Relaxed crystal structures

Ti3Ru4Ge (Im-3m), relaxed in r2SCAN:
{"group": "Im-3m", "cell": {"a": 6.084}, "sites": [["Ge", "2a", 0, 0, 0], ["Ti", "6b", 0, 0.5, 0.5], ["Ru", "8c", 0.25, 0.25, 0.25]]}

Ti6AlGeN2 (Fm-3m), relaxed in r2SCAN:
{"group": "Fm-3m", "cell": {"a": 8.214}, "sites": [["Ge", "4a", 0, 0, 0], ["Al", "4b", 0.5, 0.5, 0.5], ["N", "8c", 0.25, 0.25, 0.25], ["Ti", "24d", 0, 0.25, 0.25]]}

Ti6AlGeN2 (R32), no spin, relaxed in r2SCAN:
{"group": "R32", "cell": {"a": 5.941, "c": 13.484}, "sites": [["Ge", "3a", 0, 0, 0], ["Al", "3b", 0, 0, 0.5], ["N", "6c", 0, 0, 0.2503], ["Ti", "9d", 0.4486, 0, 0], ["Ti", "9e", 0.5475, 0, 0.5]]}

Ti4GeBi2 (I4/mcm), relaxed in r2SCAN:
{"group": "I4/mcm", "cell": {"a": 10.535, "c": 5.033}, "sites": [["Ge", "4a", 0, 0, 0.25], ["Bi", "8h", 0.1411, 0.6411, 0], ["Ti", "16k", 0.0844, 0.2038, 0]]}

Ti2IrPtGe2 (P-4m2), relaxed in r2SCAN:
{"group": "P-4m2", "cell": {"a": 4.197, "c": 5.942}, "sites": [["Ir", "1a", 0, 0, 0], ["Pt", "1c", 0.5, 0.5, 0.5], ["Ge", "2g", 0, 0.5, 0.243], ["Ti", "2g", 0, 0.5, 0.7534]]}

Ti4GeC3 (R-3m), relaxed in r2SCAN:
{"group": "R-3m", "cell": {"a": 3.09, "c": 34.215}, "sites": [["Ge", "3a", 0, 0, 0], ["Ti", "6c", 0, 0, 0.1316], ["Ti", "6c", 0, 0, 0.3948], ["C", "6c", 0, 0, 0.2407], ["C", "3b", 0, 0, 0.5]]}

Ti4GeN3 (R-3m), relaxed in PBEsol:
{"group": "R-3m", "cell": {"a": 2.982, "c": 34.173}, "sites": [["Ge", "3a", 0, 0, 0], ["Ti", "6c", 0, 0, 0.1304], ["Ti", "6c", 0, 0, 0.3961], ["N", "6c", 0, 0, 0.2381], ["N", "3b", 0, 0, 0.5]]}

Ti4GeN3 (R-3m), relaxed in r2SCAN:
{"group": "R-3m", "cell": {"a": 3.006, "c": 34.313}, "sites": [["Ge", "3a", 0, 0, 0], ["Ti", "6c", 0, 0, 0.1304], ["Ti", "6c", 0, 0, 0.3959], ["N", "6c", 0, 0, 0.2382], ["N", "3b", 0, 0, 0.5]]}

Ti5GeC2N2 (R-3m), relaxed in r2SCAN:
{"group": "R-3m", "cell": {"a": 3.045, "c": 41.64}, "sites": [["Ge", "3a", 0, 0, 0], ["Ti", "6c", 0, 0, 0.108], ["Ti", "6c", 0, 0, 0.282], ["Ti", "3b", 0, 0, 0.5], ["N", "6c", 0, 0, 0.195], ["C", "6c", 0, 0, 0.4111]]}

Ti4GeC2O (R-3m), relaxed in r2SCAN:
{"group": "R-3m", "cell": {"a": 3.052, "c": 34.745}, "sites": [["Ge", "3a", 0, 0, 0], ["Ti", "6c", 0, 0, 0.1278], ["Ti", "6c", 0, 0, 0.3951], ["C", "6c", 0, 0, 0.2389], ["O", "3b", 0, 0, 0.5]]}

Ti5GeN4 (R-3m), relaxed in r2SCAN:
{"group": "R-3m", "cell": {"a": 3.001, "c": 41.718}, "sites": [["Ge", "3a", 0, 0, 0], ["Ti", "6c", 0, 0, 0.1077], ["Ti", "6c", 0, 0, 0.2818], ["Ti", "3b", 0, 0, 0.5], ["N", "6c", 0, 0, 0.196], ["N", "6c", 0, 0, 0.4117]]}

Ti5GeC2N2 (P63/mmc), relaxed in r2SCAN:
{"group": "P6_3/mmc", "cell": {"a": 3.041, "c": 27.674}, "sites": [["Ti", "2a", 0, 0, 0], ["N", "4f", "1/3", "2/3", 0.0427], ["Ti", "4f", "1/3", "2/3", 0.5886], ["C", "4e", 0, 0, 0.1336], ["Ti", "4f", "1/3", "2/3", 0.1742], ["Ge", "2d", "1/3", "2/3", 0.75]]}
